Relaxed structures from a DFT study of gaseous TiCl3(OSiMe3); name: trichloro(trimethylsiloxo)titanium

They can include metastable forms and fragments. An ion may have rearranged or come apart. Learned potentials proposed many of the starting structures.

The neutral form of TiCl3(OSiMe3) (3 C, 3 Cl, 9 H, 1 O, 1 Si and 1 Ti atoms, singlet), relaxed in ωB97X-D3(BJ):
18
pbc="F F F"
Ti 1.544 2.086 -0.751
Cl 3.266 1.147 0.217
Cl 1.415 4.209 -0.256
Cl 1.682 1.784 -2.912
C 0.448 -1.456 -0.969
Si -0.432 -0.29 0.181
C -2.264 -0.253 -0.119
C -0.006 -0.607 1.96
O 0.143 1.265 -0.176
H 0.104 -2.491 -0.812
H 1.536 -1.431 -0.797
H 0.262 -1.189 -2.021
H -2.711 -1.236 0.099
H -2.754 0.495 0.524
H -2.487 -0.003 -1.168
H 1.082 -0.536 2.117
H -0.329 -1.616 2.263
H -0.498 0.122 2.621

The cation of TiCl3(OSiMe3) (3 C, 3 Cl, 9 H, 1 O, 1 Si and 1 Ti atoms, charge +1, doublet), relaxed in ωB97X-D3(BJ):
18
pbc="F F F"
Ti 0.729 -0.904 2.529
Cl 2.643 -1.183 3.44
Cl -0.551 -2.614 2.747
Cl -0.281 0.859 3.278
C 0.205 1.995 -0.346
Si 0.03 -0.192 -0.535
C -1.782 -0.399 -0.347
C 0.855 -0.442 -2.152
O 0.908 -0.601 0.745
H -0.203 2.073 0.67
H -0.433 2.299 -1.184
H 1.29 2.103 -0.466
H -2.148 0.024 0.6
H -2.333 0.045 -1.189
H -1.986 -1.485 -0.333
H 0.821 -1.527 -2.364
H 1.91 -0.134 -2.128
H 0.328 0.082 -2.963

The anion of TiCl3(OSiMe3) (3 C, 3 Cl, 9 H, 1 O, 1 Si and 1 Ti atoms, charge -1, doublet), relaxed in ωB97X-D3(BJ):
18
pbc="F F F"
Ti 0.547 -0.254 2.686
Cl -0.724 -2.144 3.101
Cl -0.84 1.602 2.863
Cl 2.215 -0.106 4.268
C 0.223 1.808 -0.948
Si 0.15 -0.006 -0.487
C -1.634 -0.536 -0.308
C 0.967 -1.023 -1.839
O 0.975 -0.247 0.906
H -0.22 2.409 -0.138
H -0.331 2.011 -1.88
H 1.266 2.136 -1.087
H -2.131 0.065 0.47
H -2.185 -0.411 -1.256
H -1.696 -1.592 0.001
H 0.938 -2.095 -1.583
H 2.023 -0.732 -1.961
H 0.457 -0.886 -2.808

The neutral form of TiCl2(OSiMe3) (3 C, 2 Cl, 9 H, 1 O, 1 Si and 1 Ti atoms, doublet), relaxed in ωB97X-D3(BJ):
17
pbc="F F F"
Ti -2.203 0.684 2.006
Cl -2.703 2.8 2.468
Cl -3.216 -1.024 3.004
C -0.274 -1.618 -1.134
Si 0.264 -0.068 -0.256
C 0.466 1.354 -1.44
C 1.814 -0.352 0.736
O -0.947 0.344 0.823
H 0.493 -1.946 -1.854
H -0.441 -2.439 -0.418
H -1.211 -1.454 -1.689
H -0.467 1.543 -1.994
H 1.259 1.141 -2.175
H 0.737 2.277 -0.905
H 2.653 -0.629 0.076
H 2.104 0.556 1.287
H 1.674 -1.166 1.465

The cation of TiCl2(OSiMe3) (3 C, 2 Cl, 9 H, 1 O, 1 Si and 1 Ti atoms, charge +1, singlet), relaxed in ωB97X-D3(BJ):
17
pbc="F F F"
Ti -2.164 -0.355 -0.132
Cl -3.578 1.198 0.287
Cl -2.937 -2.177 -0.951
C -0.46 0.398 -1.317
Si 0.375 -0.086 0.43
C 1.529 -1.478 0.127
C 0.987 1.456 1.207
O -1.055 -0.622 1.168
H -1.117 1.289 -1.415
H 0.491 0.756 -1.748
H -0.775 -0.39 -2.033
H 1.911 -1.851 1.091
H 2.392 -1.152 -0.474
H 1.031 -2.314 -0.388
H 1.837 1.872 0.644
H 1.336 1.236 2.229
H 0.197 2.219 1.275

The anion of TiCl2(OSiMe3) (3 C, 2 Cl, 9 H, 1 O, 1 Si and 1 Ti atoms, charge -1, triplet), relaxed in ωB97X-D3(BJ):
17
pbc="F F F"
Ti -2.284 0.704 2.087
Cl -2.994 2.859 2.748
Cl -3.384 -1.072 3.191
C -0.249 -1.598 -1.153
Si 0.224 -0.031 -0.229
C 0.548 1.32 -1.498
C 1.831 -0.359 0.693
O -0.941 0.411 0.788
H 0.545 -1.918 -1.849
H -0.439 -2.42 -0.443
H -1.173 -1.439 -1.734
H -0.365 1.53 -2.079
H 1.348 1.035 -2.202
H 0.847 2.255 -0.996
H 2.641 -0.66 0.007
H 2.155 0.545 1.234
H 1.69 -1.162 1.435
